Relaxed point defects in Tl4SrTe3 (I4/mcm)

Each is one defect in a periodic cell, named by the atoms that it adds and removes. Nearby atoms may have rearranged, and its site needn't be the most stable one. Unless it was free, the lattice is the bulk crystal's, which may come from another functional.

One Te vacancy (Sr8Te23Tl32, charge +2), loosely relaxed in r2SCAN+rVV10:
63
Lattice="-8.9465 -8.9465 0 8.9465 -8.9465 0 0 0 13.2225" pbc="T T T"
Te 1.476 -14.899 0.034
Te -1.472 -11.972 0.023
Te 3.019 -10.416 0.01
Te 5.977 -7.478 0.04
Te 1.462 -5.917 0
Te -5.969 -10.409 0.085
Te -1.466 -2.965 0.068
Tl 1.265 -12.043 2.117
Tl -3.143 -10.257 2.109
Tl 5.605 -10.349 2.14
Tl 3.111 -7.691 2.09
Tl -5.587 -7.577 2.095
Tl -1.297 -5.804 2.089
Tl -1.416 -14.542 2.152
Tl 1.389 -3.333 2.16
Te -4.478 -13.393 3.3
Te 4.47 -13.391 3.309
Te -0.005 -8.963 3.299
Tl -1.401 -3.335 4.447
Tl 1.412 -14.539 4.45
Tl -1.272 -12.046 4.489
Tl -5.611 -10.351 4.466
Tl 3.141 -10.255 4.499
Tl -3.119 -7.686 4.513
Tl 5.58 -7.571 4.507
Tl 1.298 -5.799 4.518
Te 5.958 -10.41 6.52
Te 1.462 -2.966 6.537
Te -1.482 -14.899 6.572
Sr 4.466 -13.424 6.637
Te 1.464 -11.97 6.58
Te -3.023 -10.413 6.59
Sr -0.005 -8.948 6.623
Te -5.985 -7.479 6.563
Te 3.012 -7.479 6.641
Te -1.47 -5.916 6.605
Sr 4.453 -4.463 6.637
Sr 8.93 -8.941 6.672
Tl 1.279 -14.741 8.711
Tl -1.356 -12.196 8.745
Tl -5.808 -10.199 8.702
Tl 3.166 -10.227 8.738
Tl 5.78 -7.616 8.738
Tl 1.274 -5.746 8.748
Tl -1.345 -3.178 8.713
Tl -3.192 -7.624 8.754
Te -0.004 -17.851 9.912
Te -0.005 -8.867 9.911
Te -4.487 -4.505 9.916
Te 4.478 -4.505 9.921
Tl -1.295 -14.731 11.114
Tl 1.356 -12.207 11.08
Tl -3.181 -10.231 11.089
Tl 5.794 -10.21 11.122
Tl -5.781 -7.61 11.088
Tl 3.193 -7.616 11.07
Tl -1.284 -5.744 11.079
Tl 1.342 -3.181 11.112
Sr 0.007 -17.884 13.144
Sr 0 -8.953 13.197
Te -3.017 -7.48 13.188
Sr -4.458 -4.466 13.198
Sr 4.473 -4.475 13.197

One Te vacancy (Sr8Te23Tl32, charge -2), relaxed in r2SCAN+rVV10:
63
Lattice="-8.9465 -8.9465 0 8.9465 -8.9465 0 0 0 13.2225" pbc="T T T"
Te -3.008 -7.484 0.001
Sr -4.5 -4.514 0.018
Sr 4.36 -4.467 0.002
Te -1.497 -3.051 0.001
Te -1.588 -11.98 0.069
Te -5.991 -10.375 0.071
Tl 1.405 -12.013 1.789
Tl 3.079 -8.046 1.763
Tl 5.709 -10.223 1.999
Tl -1.259 -5.825 2.146
Tl 1.189 -3.138 2.131
Tl -1.347 -14.69 2.195
Tl -3.177 -10.233 2.27
Tl -5.97 -7.765 2.251
Te 4.497 -13.294 3.296
Te 8.821 -9.066 3.259
Te 0.023 -9.045 3.278
Te 4.444 -4.48 3.296
Tl 1.452 -14.464 4.316
Tl 1.515 -5.86 4.314
Tl -1.07 -12.1 4.387
Tl -5.752 -10.346 4.491
Tl 3.247 -10.214 4.498
Tl 5.693 -7.667 4.504
Tl -3.266 -7.562 4.527
Tl -1.265 -3.236 4.522
Te -2.966 -10.38 6.494
Sr 0.022 -17.843 6.585
Te -1.452 -14.877 6.601
Sr -4.407 -13.4 6.603
Te 1.527 -11.913 6.583
Te 5.968 -10.409 6.626
Sr 0.033 -8.906 6.598
Sr -4.441 -4.447 6.637
Te 1.477 -3.03 6.609
Te 3.032 -7.458 6.715
Te -5.943 -7.427 6.67
Te -1.478 -5.945 6.674
Tl -1.252 -12.097 8.74
Tl -5.79 -10.206 8.683
Tl -3.223 -7.747 8.659
Tl 5.815 -7.566 8.828
Tl -1.376 -3.207 8.797
Tl 1.401 -14.5 8.887
Tl 3.093 -10.287 8.894
Tl 1.397 -5.778 8.855
Te 0.018 -17.869 9.903
Te -4.449 -13.37 9.918
Te -0.005 -8.985 9.933
Te -4.485 -4.493 9.947
Tl -5.794 -7.711 11.039
Tl -1.315 -5.886 11.007
Tl -1.271 -14.557 11.11
Tl -3.171 -10.217 11.075
Tl 3.18 -7.737 11.144
Tl 1.252 -3.123 11.091
Tl 5.689 -10.182 11.158
Tl 1.423 -12.021 11.535
Te 5.929 -7.42 13.147
Te 1.401 -5.973 13.143
Te 1.472 -14.961 13.204
Sr -0.027 -9.018 13.214
Sr 8.873 -8.945 13.175

One Sr vacancy (Sr7Te24Tl32, charge -2), relaxed in r2SCAN+rVV10:
63
Lattice="-8.9465 -8.9465 0 8.9465 -8.9465 0 0 0 13.2225" pbc="T T T"
Te -1.473 -11.943 0.02
Te -5.902 -10.403 0.016
Te -2.989 -7.476 0.011
Sr -4.475 -4.474 0
Te -1.469 -3.043 0.034
Tl -1.134 -14.95 2.033
Tl 5.957 -10.097 2.047
Tl 1.269 -12.084 2.085
Tl -3.226 -10.243 2.08
Tl -6.109 -7.84 2.077
Tl 3.132 -7.704 2.082
Tl -1.297 -5.733 2.107
Tl 1.125 -2.901 2.06
Te -4.476 -13.404 3.313
Te 4.478 -13.378 3.32
Te 0.001 -8.981 3.308
Te 8.891 -8.981 3.298
Tl -1.338 -12.141 4.38
Tl 3.254 -10.308 4.417
Tl -3.204 -7.657 4.412
Tl 1.377 -5.65 4.429
Tl 1.388 -14.599 4.491
Tl -5.732 -10.332 4.473
Tl 5.745 -7.618 4.489
Tl -1.35 -3.168 4.478
Te -1.467 -14.879 6.617
Sr 4.47 -13.42 6.611
Te 1.501 -11.927 6.598
Te -2.984 -10.436 6.581
Te 5.941 -10.41 6.621
Sr -0.002 -8.943 6.609
Te -5.945 -7.484 6.599
Te 2.981 -7.452 6.64
Te -1.508 -5.962 6.619
Sr 4.472 -4.471 6.607
Te 1.462 -3.012 6.6
Sr -0.002 -0.001 6.609
Tl 1.346 -14.725 8.74
Tl -5.75 -10.277 8.732
Tl 5.726 -7.556 8.745
Tl -1.395 -3.297 8.729
Tl -1.38 -12.241 8.79
Tl 3.195 -10.231 8.806
Tl -3.255 -7.586 8.801
Tl 1.339 -5.743 8.843
Te -8.893 -8.908 9.922
Te -0.006 -8.911 9.911
Te -4.483 -4.514 9.902
Te 4.469 -4.491 9.904
Tl 1.299 -12.166 11.113
Tl -3.138 -10.186 11.135
Tl 6.107 -10.047 11.145
Tl 3.221 -7.65 11.138
Tl -1.271 -5.807 11.136
Tl -1.129 -14.987 11.162
Tl -5.959 -7.791 11.172
Tl 1.119 -2.931 11.191
Te 1.464 -14.849 13.188
Te 2.988 -10.416 13.207
Sr -0.002 -8.948 13.22
Te 5.898 -7.482 13.204
Te 1.468 -5.951 13.197
Sr 4.467 -4.47 13.219

One Tl vacancy (Sr8Te24Tl31, charge -1), relaxed in r2SCAN+rVV10:
63
Lattice="-8.9465 -8.9465 0 8.9465 -8.9465 0 0 0 13.2225" pbc="T T T"
Te -5.953 -10.423 0.01
Te -2.985 -7.477 0.01
Te 5.967 -7.461 0.045
Te -1.511 -3.019 0.011
Sr 4.39 -13.421 0.109
Te 3.007 -10.422 0.072
Sr 0.013 -9.049 0.069
Tl -1.233 -14.552 2.066
Tl -3.197 -10.326 2.122
Tl -5.825 -7.727 2.12
Tl 3.134 -7.678 2.135
Tl -1.31 -5.738 2.125
Tl 1.26 -3.153 2.129
Tl 5.77 -10.277 2.152
Te -4.472 -13.363 3.289
Te 0.023 -8.921 3.343
Te 0.017 -0.032 3.257
Te -4.444 -4.489 3.379
Tl 3.036 -10.427 4.252
Tl 1.388 -14.547 4.368
Tl -1.103 -12.012 4.399
Tl 5.807 -7.657 4.439
Tl -5.745 -10.281 4.476
Tl -3.129 -7.659 4.461
Tl 1.302 -5.746 4.496
Tl -1.285 -3.145 4.492
Sr 0.001 -17.867 6.553
Te -1.463 -14.87 6.607
Sr -4.455 -13.409 6.593
Te 1.48 -11.935 6.641
Te -2.952 -10.426 6.555
Te 5.949 -10.386 6.572
Sr 0.02 -8.919 6.641
Te 3.015 -7.47 6.604
Te -5.961 -7.43 6.567
Te -1.463 -5.919 6.639
Te 1.482 -2.987 6.607
Sr 4.487 -13.389 6.679
Tl 3.14 -10.178 8.726
Tl -5.802 -10.14 8.687
Tl -3.172 -7.648 8.722
Tl 5.775 -7.63 8.734
Tl 1.27 -14.774 8.759
Tl -1.332 -12.157 8.766
Tl 1.338 -5.812 8.774
Tl -1.325 -3.147 8.755
Te -8.915 -8.927 9.868
Te 0.012 -8.921 9.948
Te 4.45 -4.478 9.904
Te -4.475 -4.497 9.991
Tl -1.294 -14.764 11.107
Tl 5.657 -10.261 11.149
Tl -3.17 -10.209 11.084
Tl -5.746 -7.627 11.119
Tl -1.311 -5.804 11.089
Tl 1.345 -3.225 11.072
Tl 1.35 -12.161 11.157
Tl 3.196 -7.714 11.151
Te 1.45 -14.929 13.199
Te -1.531 -11.979 13.169
Te 1.45 -5.973 13.192
Sr 4.441 -4.499 13.21
Sr -0.023 -0.026 13.17

One interstitial Te atom (Sr8Te25Tl32, charge -2), loosely relaxed in r2SCAN+rVV10:
65
Lattice="-8.9465 -8.9465 0 8.9465 -8.9465 0 0 0 13.2225" pbc="T T T"
Te 3.083 -10.603 0.029
Te 5.981 -7.454 0.023
Sr 4.434 -4.477 0.109
Te -1.562 -3.121 0.081
Sr -4.453 -4.931 0.332
Tl 1.206 -12.197 2.033
Tl 1.069 -3.315 1.971
Tl 5.712 -10.319 2.142
Te -4.496 -7.972 2.142
Tl 3.138 -7.738 2.117
Tl -1.515 -6.314 2.124
Tl -1.466 -14.631 2.2
Tl -2.821 -10.561 2.451
Tl 1.76 -15.852 2.579
Te 0.08 -9.062 3.109
Te -0.156 -0.372 3.142
Te 4.442 -4.611 3.392
Te 4.4 -13.203 3.609
Tl -5.836 -10.329 4.151
Tl 3.222 -10.278 4.483
Tl 5.762 -7.712 4.493
Tl 1.355 -5.59 4.492
Tl -1.434 -3.462 4.491
Tl -1.132 -12.182 4.704
Tl -3.248 -7.464 4.862
Tl 1.389 -14.275 5.103
Sr -8.863 -8.965 6.398
Sr -0.079 -8.735 6.388
Te -3 -10.426 6.543
Te 6.013 -10.381 6.548
Te 3.026 -7.452 6.519
Te 1.517 -3.009 6.639
Te -1.481 -14.948 6.688
Sr -4.44 -13.414 6.716
Te -5.908 -7.443 6.745
Te 1.517 -11.683 6.835
Sr 4.52 -13.324 6.925
Te -1.345 -5.722 7.029
Tl -5.821 -10.151 8.684
Tl -1.22 -11.916 8.824
Tl 3.092 -9.841 8.782
Tl 5.953 -7.876 8.782
Tl 1.413 -5.919 8.849
Tl -1.111 -2.907 8.781
Tl 1.163 -14.84 8.879
Tl -2.979 -7.779 8.919
Te 0.086 -8.942 9.684
Te 0.08 -17.803 9.751
Te 4.504 -4.553 10.01
Te -4.459 -4.542 10.158
Tl -1.23 -5.393 10.899
Tl -1.436 -14.64 11.019
Tl 1.55 -12.24 10.971
Tl 1.532 -3.305 10.952
Tl 5.611 -10.571 11.121
Tl -3.357 -10.423 11.102
Tl -5.682 -7.733 11.05
Tl 3.451 -7.573 11.195
Te -2.623 -7.496 12.528
Te 1.371 -14.936 12.853
Sr 0.151 -9.062 12.953
Sr -0.059 -0.114 13.039
Te -1.463 -12.016 13.118
Te -6.026 -10.529 13.12
Te 1.495 -6.009 13.138

One interstitial Te atom (Sr8Te25Tl32, charge -1, atomic moments summing to 0.5 μB), relaxed in r2SCAN+rVV10:
65
Lattice="-8.9465 -8.9465 0 8.9465 -8.9465 0 0 0 13.2225" pbc="T T T"
Te 1.415 -14.97 -0.001
Te -5.939 -10.456 0.061
Te -1.526 -3.073 0.076
Sr -4.448 -13.44 0.263
Sr -4.422 -4.788 0.298
Te -3.812 -7.726 1.747
Tl 1.145 -12.108 2.083
Tl 5.635 -10.285 2.102
Tl 3.09 -7.799 2.085
Tl -1.117 -6.005 2.104
Tl 1.122 -3.147 2.078
Tl -1.231 -14.927 2.178
Tl -2.789 -10.523 2.442
Tl -6.633 -7.468 2.786
Te 8.6 -9.204 3.092
Te 0.075 -8.996 3.104
Te 4.441 -4.626 3.547
Te 4.374 -13.24 3.617
Tl -5.563 -10.493 4.282
Tl 3.209 -10.317 4.53
Tl 5.627 -7.679 4.547
Tl 1.371 -5.645 4.542
Tl -1.479 -3.364 4.461
Tl -1.416 -12.399 4.637
Tl 1.376 -14.244 4.782
Tl -3.303 -7.494 4.823
Sr 0.02 -17.867 6.33
Sr -0.084 -8.88 6.379
Te 1.518 -2.948 6.523
Te -3.056 -10.473 6.582
Te 5.97 -10.392 6.585
Te 2.962 -7.484 6.645
Te -1.524 -14.938 6.692
Te -6.012 -7.378 6.665
Te 1.465 -11.843 6.77
Sr 4.495 -13.341 6.931
Te -1.396 -5.831 6.883
Sr 4.436 -4.515 6.878
Tl -5.889 -10.044 8.644
Tl -1.005 -2.842 8.654
Tl 1.096 -14.782 8.766
Tl -1.271 -11.952 8.847
Tl 3.019 -10.003 8.832
Tl 5.883 -7.861 8.782
Tl -3.046 -7.77 8.858
Tl 1.271 -5.996 8.904
Te 0.023 -17.793 9.72
Te 0.031 -8.991 9.679
Te 4.501 -4.603 10.135
Te 4.41 -13.444 10.158
Tl -1.335 -5.158 10.805
Tl -5.783 -7.587 11.04
Tl -1.404 -14.653 11.097
Tl 1.421 -12.353 11.097
Tl -3.426 -10.46 11.084
Tl 5.642 -10.497 11.099
Tl 1.602 -3.294 11.061
Tl 3.421 -7.579 11.173
Te -2.633 -7.451 12.259
Sr 0.125 -9.011 12.958
Sr -0.012 -0.108 13.004
Te 1.517 -5.946 13.132
Te -1.474 -11.946 13.157
Te 3.03 -10.588 13.207
Te 5.964 -7.513 13.219

One interstitial Sr atom (Sr9Te24Tl32, charge +2), loosely relaxed in r2SCAN+rVV10:
65
Lattice="-8.9465 -8.9465 0 8.9465 -8.9465 0 0 0 13.2225" pbc="T T T"
Te 2.895 -10.458 0.027
Te 5.898 -7.525 0.03
Te 1.427 -14.926 0.102
Te -1.552 -12.022 0.143
Sr 4.41 -13.467 0.264
Sr 4.386 -4.575 0.276
Tl -1.269 -5.786 1.287
Tl -3.254 -10.219 2.037
Tl 5.763 -10.091 1.979
Tl 1.007 -3.092 2.004
Tl 2.807 -7.988 2.131
Tl -5.994 -7.909 2.057
Tl -1.219 -14.881 2.176
Tl 1.174 -12.067 2.156
Te -0.031 -0.086 3.065
Te -0.302 -8.908 3.172
Te -4.23 -13.292 3.533
Te -4.378 -4.695 3.564
Tl -0.835 -5.833 4.232
Tl 2.098 -5.517 4.271
Tl -1.502 -2.814 4.36
Tl 1.449 -14.61 4.484
Tl -1.27 -12.2 4.51
Tl -5.826 -10.486 4.463
Tl 3.344 -10.494 4.481
Tl 5.622 -7.586 4.458
Sr -3.522 -7.786 4.591
Sr 8.9 -8.942 6.362
Te -3.02 -10.422 6.549
Sr 0.063 -8.974 6.457
Te 1.378 -3.114 6.521
Te -1.513 -14.922 6.566
Te 1.457 -11.995 6.588
Te 5.863 -10.412 6.622
Te 3.001 -7.452 6.563
Te -6.028 -7.527 6.689
Sr -4.462 -13.387 6.921
Sr 4.424 -13.445 6.931
Te -1.675 -6.155 7.104
Tl 0.99 -14.854 8.723
Tl -1.208 -12.032 8.717
Tl 3.033 -10.144 8.726
Tl 5.816 -7.725 8.698
Tl -1.192 -3.051 8.7
Tl -6.095 -10.148 8.779
Tl -3.145 -8.201 8.936
Tl 1.237 -6.057 8.864
Te -0.003 -9.083 9.749
Te 8.84 -8.953 9.676
Te 4.341 -13.383 10.168
Te 4.439 -4.621 10.161
Tl -1.647 -5.68 10.807
Tl 5.625 -10.34 10.992
Tl -5.814 -7.436 10.956
Tl -1.498 -14.628 11.127
Tl 1.311 -12.337 11.148
Tl -3.405 -10.602 11.127
Tl 3.355 -7.683 11.098
Tl 1.368 -3.458 11.07
Sr 8.911 -8.948 12.927
Te -3.217 -7.609 12.945
Sr -0.152 -9.027 12.983
Te 1.488 -6.093 13.061
Te -1.546 -2.947 13.088
Te -6.032 -10.504 13.191

One interstitial Tl atom (Sr8Te24Tl33, charge +3), loosely relaxed in r2SCAN+rVV10:
65
Lattice="-8.9465 -8.9465 0 8.9465 -8.9465 0 0 0 13.2225" pbc="T T T"
Te -3.1 -7.479 0.036
Sr -0.082 -8.908 0.201
Tl -6.469 -8.035 1.737
Tl 5.601 -10.198 1.915
Tl -1.52 -14.589 2
Tl -3.374 -10.383 2.041
Tl -1.436 -5.582 2.047
Tl 1.317 -3.312 2.034
Tl 1.32 -12.204 2.061
Tl 3.259 -7.507 2.05
Te 4.49 -13.17 3.143
Te 4.392 -4.414 3.066
Te -0.051 -0.069 3.28
Te 0.273 -9.109 3.486
Tl -4.753 -7.019 3.774
Tl -1.236 -12.052 4.419
Tl -1.19 -3.048 4.405
Tl 0.992 -14.716 4.484
Tl -5.833 -10.341 4.454
Tl 3.302 -10.16 4.544
Tl -2.235 -8.154 4.498
Tl 5.873 -7.729 4.457
Tl 1.265 -5.829 4.463
Sr 4.462 -4.463 6.344
Te 1.515 -12.021 6.5
Te -2.95 -10.369 6.535
Te -1.415 -6.053 6.546
Sr -4.377 -4.445 6.464
Te 1.431 -3.034 6.543
Te -1.511 -14.885 6.594
Te 5.996 -10.403 6.604
Te 3.06 -7.461 6.596
Te -5.942 -7.415 6.55
Sr -8.926 -8.928 6.677
Sr 0.184 -9.048 6.932
Tl 1.424 -14.449 8.675
Tl -5.722 -10.364 8.684
Tl 3.27 -10.433 8.722
Tl -3.23 -7.583 8.7
Tl 5.562 -7.522 8.716
Tl 1.385 -5.709 8.7
Tl -1.362 -3.312 8.676
Tl -1.535 -12.311 8.771
Te -4.477 -4.514 9.728
Te 4.392 -4.432 9.66
Te -0.02 -0.077 9.924
Te -0.047 -8.954 10.133
Tl -1.209 -15.013 10.874
Tl -5.954 -7.722 10.9
Tl 5.772 -10.183 10.996
Tl 2.973 -7.765 11.022
Tl 1.098 -3.21 11.048
Tl 1.037 -11.946 11.076
Tl -3.1 -10.025 11.108
Tl -1.306 -5.902 11.089
Sr 4.428 -4.447 12.928
Sr 4.322 -13.477 12.986
Te 1.316 -14.969 13.115
Te -6.086 -10.382 13.124
Te 5.84 -7.449 13.07
Te -1.529 -11.944 13.195
Te 2.921 -10.43 13.163
Sr 8.682 -9.06 13.164
Te 1.437 -5.942 13.173
Te -1.609 -3.094 13.16

One interstitial Tl atom (Sr8Te24Tl33, charge +1), loosely relaxed in r2SCAN+rVV10:
65
Lattice="-8.9465 -8.9465 0 8.9465 -8.9465 0 0 0 13.2225" pbc="T T T"
Te 5.968 -7.514 0.004
Sr -4.441 -4.481 0.212
Sr 4.515 -4.529 0.225
Tl -5.449 -8.021 1.217
Tl 1.133 -11.957 2.009
Tl -3.007 -10.151 1.963
Tl -1.163 -5.883 2.004
Tl -1.09 -14.916 2.085
Tl 5.842 -10.181 2.077
Tl 3.018 -7.891 2.127
Tl 1.141 -3.023 2.07
Te -0.077 -8.983 3.019
Te 8.831 -9.045 3.05
Te -4.444 -13.419 3.489
Te -4.452 -4.506 3.496
Tl -6.404 -7.351 3.921
Tl -1.668 -12.145 4.36
Tl -5.552 -10.542 4.401
Tl 3.35 -10.483 4.448
Tl -3.08 -7.661 4.426
Tl 5.698 -7.583 4.427
Tl 1.409 -5.589 4.424
Tl -1.424 -3.321 4.412
Tl 0.988 -13.878 4.699
Sr 0.052 -9.01 6.298
Sr -8.937 -8.948 6.34
Te 5.946 -10.423 6.501
Te 3.009 -7.49 6.493
Te -1.425 -6.011 6.548
Te 1.492 -2.996 6.523
Te -1.488 -14.874 6.59
Te -3.018 -10.415 6.577
Te 1.6 -11.884 6.825
Sr -4.42 -4.536 6.826
Sr 4.443 -4.493 6.854
Te -5.946 -7.503 6.957
Tl 1.169 -6.023 8.634
Tl -1.142 -3.03 8.614
Tl -1.202 -12.005 8.75
Tl -2.927 -7.816 8.734
Tl 5.894 -7.776 8.692
Tl 0.994 -14.862 8.781
Tl -6.007 -10.166 8.829
Tl 3.147 -9.918 8.753
Te 0.036 -8.971 9.627
Te 8.86 -8.97 9.667
Te 4.533 -4.575 10.104
Te -4.389 -4.429 10.09
Tl -5.583 -7.362 10.774
Tl -1.348 -5.503 10.95
Tl 1.488 -3.574 10.929
Tl 1.523 -12.287 10.956
Tl -3.298 -10.409 11
Tl -1.419 -14.617 11.107
Tl 5.719 -10.354 11.076
Tl 3.381 -7.511 11.114
Sr 0.078 -8.981 12.871
Te -2.849 -7.454 12.9
Sr 0.028 -0.034 12.925
Te -6.011 -10.604 12.962
Te 1.506 -14.911 13.087
Te -1.434 -11.974 13.151
Te 3.021 -10.451 13.195
Te 1.516 -5.981 13.211
Te -1.45 -3.021 13.214

One interstitial Tl atom (Sr8Te24Tl33, charge +2, atomic moments summing to 0.6 μB), loosely relaxed in r2SCAN+rVV10:
65
Lattice="-8.9465 -8.9465 0 8.9465 -8.9465 0 0 0 13.2225" pbc="T T T"
Te -3.088 -7.467 0.014
Sr 8.795 -9.014 0.052
Sr -0.082 -8.93 0.2
Tl -6.029 -8.016 1.453
Tl -1.501 -14.575 1.992
Tl -3.439 -10.471 2.014
Tl 5.679 -10.177 1.956
Tl 1.363 -3.288 2.035
Tl 1.382 -12.229 2.124
Tl 3.257 -7.54 2.056
Tl -1.452 -5.554 2.078
Te 4.55 -13.111 3.133
Te 4.406 -4.429 3.055
Te -8.894 -8.98 3.369
Te 0.284 -9.124 3.465
Tl -5.061 -6.936 3.986
Tl -2.386 -8.175 4.275
Tl -1.239 -12.035 4.424
Tl 1.228 -5.849 4.447
Tl -1.173 -3.011 4.407
Tl 0.863 -14.815 4.498
Tl -5.852 -10.264 4.494
Tl 3.298 -10.146 4.521
Tl 5.919 -7.765 4.461
Sr 4.462 -4.477 6.338
Te 1.489 -11.988 6.496
Te -2.985 -10.386 6.535
Te -1.496 -6.047 6.469
Sr -4.432 -4.438 6.472
Te 1.445 -3.043 6.549
Te -1.508 -14.894 6.642
Te 5.983 -10.427 6.605
Te 3.024 -7.47 6.582
Te -6.001 -7.441 6.841
Sr -0.01 -0.017 6.753
Sr 0.095 -9.004 6.856
Tl -1.396 -3.413 8.624
Tl 1.372 -14.337 8.724
Tl -5.714 -10.417 8.726
Tl 3.225 -10.399 8.72
Tl -3.203 -7.58 8.689
Tl 5.542 -7.569 8.715
Tl 1.374 -5.72 8.679
Tl -1.529 -12.255 8.763
Te -4.469 -4.494 9.739
Te 4.413 -4.499 9.651
Te -0.043 -0.075 9.998
Te -0.027 -8.937 10.1
Tl -5.982 -7.682 10.802
Tl -1.221 -14.975 10.884
Tl 5.816 -10.175 10.994
Tl 2.979 -7.779 11.04
Tl 1.036 -3.2 10.985
Tl 1.072 -11.941 11.12
Tl -3.099 -10.027 11.089
Tl -1.277 -5.903 11.082
Sr 4.433 -4.519 12.907
Sr 4.362 -13.432 12.994
Te -6.054 -10.518 12.975
Te 1.349 -14.91 13.056
Te 5.892 -7.473 13.096
Te -1.533 -11.956 13.191
Te 2.936 -10.412 13.207
Te 1.42 -5.96 13.172
Te -1.562 -3.062 13.172

Te in place of one Sr atom (Sr7Te25Tl32, charge +2), relaxed in r2SCAN+rVV10:
64
Lattice="-8.9465 -8.9465 0 8.9465 -8.9465 0 0 0 13.2225" pbc="T T T"
Sr -4.475 -13.416 0.009
Te 3.036 -10.384 0.004
Sr -4.475 -4.476 0.01
Te -1.372 -2.971 0.011
Tl -1.289 -14.698 2.148
Tl 1.227 -12.035 2.076
Tl -5.829 -7.7 2.114
Tl 3.132 -7.744 2.143
Tl -1.294 -5.809 2.093
Tl 1.249 -3.148 2.139
Tl 5.814 -10.3 2.165
Tl -3.066 -10.214 2.198
Te -0.014 -0.018 3.062
Te -4.463 -13.388 3.3
Te 4.496 -13.386 3.3
Te 0.012 -8.978 3.267
Tl 1.399 -14.591 4.468
Tl -1.317 -12.151 4.5
Tl -5.693 -10.329 4.46
Tl 3.214 -10.309 4.488
Tl -3.214 -7.628 4.51
Tl 5.732 -7.643 4.502
Tl 1.37 -5.712 4.477
Tl -1.329 -3.262 4.488
Te -1.464 -14.906 6.622
Sr 4.471 -13.417 6.622
Te 1.473 -11.956 6.605
Te -3.016 -10.41 6.583
Te 5.981 -10.419 6.59
Sr -8.943 -8.948 6.573
Sr -0.004 -8.944 6.591
Te -5.98 -7.469 6.631
Te 3.011 -7.482 6.625
Te -1.476 -5.932 6.611
Sr 4.474 -4.474 6.62
Te 1.468 -2.989 6.597
Tl 1.313 -14.64 8.727
Tl -1.353 -12.15 8.737
Tl -5.744 -10.237 8.711
Tl 3.19 -10.233 8.701
Tl -3.2 -7.601 8.725
Tl 1.299 -5.765 8.716
Tl -1.383 -3.291 8.747
Tl 5.709 -7.579 8.754
Te -0.014 -8.915 9.919
Te -4.495 -4.505 9.938
Te 4.465 -4.505 9.938
Te 0.006 -17.871 10.14
Tl 3.089 -7.659 11.025
Tl -5.807 -7.58 11.047
Tl -1.27 -14.715 11.075
Tl 1.318 -12.103 11.12
Tl -3.155 -10.164 11.078
Tl 5.806 -10.221 11.097
Tl -1.25 -5.846 11.137
Tl 1.303 -3.221 11.061
Te 1.37 -14.921 13.203
Te -1.507 -11.935 13.219
Te -6.145 -10.296 13.208
Sr 0.002 -8.947 13.203
Te 8.937 -8.943 13.193
Te 6.136 -7.596 13.213
Te -3.036 -7.512 13.212
Te 1.506 -5.956 13.219

Te in place of one Sr atom (Sr7Te25Tl32, charge -2), relaxed in r2SCAN+rVV10:
64
Lattice="-8.9465 -8.9465 0 8.9465 -8.9465 0 0 0 13.2225" pbc="T T T"
Te -1.408 -11.906 0.026
Te 2.984 -10.424 0.145
Te 1.505 -5.885 0.056
Sr -4.386 -13.391 0.244
Sr 4.334 -13.501 0.301
Te -1.631 -3.346 0.667
Tl -1.112 -15.047 2.045
Tl -6.084 -7.999 2.009
Tl 1.095 -12.061 2.123
Tl -3.066 -10.068 2.082
Tl 5.954 -9.865 2.105
Tl 3.091 -7.722 2.13
Tl 1.256 -2.895 2.103
Tl -1.296 -6.097 2.374
Te 0.06 -9.065 3.106
Te -0.015 -0.039 3.088
Te -4.445 -13.374 3.521
Te -4.462 -4.469 3.588
Tl 1.487 -14.555 4.441
Tl -1.432 -12.231 4.409
Tl 3.367 -10.36 4.381
Tl 1.479 -5.472 4.424
Tl -1.417 -3.218 4.437
Tl -5.565 -10.375 4.507
Tl -3.468 -7.501 4.528
Tl 5.638 -7.48 4.527
Sr 0.009 -17.866 6.314
Sr -0.041 -8.909 6.348
Te 1.482 -11.9 6.501
Te -1.442 -14.842 6.61
Te -2.981 -10.422 6.635
Te 5.948 -10.354 6.63
Te 2.954 -7.4 6.579
Te -1.506 -5.94 6.608
Te 1.525 -2.967 6.586
Te -5.94 -7.431 6.691
Sr -4.457 -13.4 6.856
Sr 4.498 -13.34 6.907
Tl 2.989 -9.989 8.609
Tl 1.235 -14.58 8.688
Tl -5.815 -10.075 8.703
Tl 1.024 -5.895 8.701
Tl -1.195 -12.034 8.789
Tl 5.943 -7.657 8.754
Tl -1.148 -3.005 8.832
Tl -3.015 -7.663 8.894
Te 0.172 -17.605 9.569
Te 0.002 -8.868 9.71
Te -4.195 -13.419 10.092
Te -4.404 -4.458 10.176
Tl 5.275 -10.224 10.996
Tl 3.306 -7.33 11.041
Tl 1.678 -3.451 10.978
Tl -3.236 -10.317 11.144
Tl -1.205 -14.815 11.215
Tl 1.456 -12.24 11.189
Tl -5.822 -7.668 11.163
Tl -1.355 -5.408 11.354
Te -0.691 -1.418 11.868
Sr 0.045 -8.899 12.993
Te -5.838 -10.451 13.138
Te 1.426 -14.938 13.213
Te -2.942 -7.466 13.208
Te 5.84 -7.444 13.169
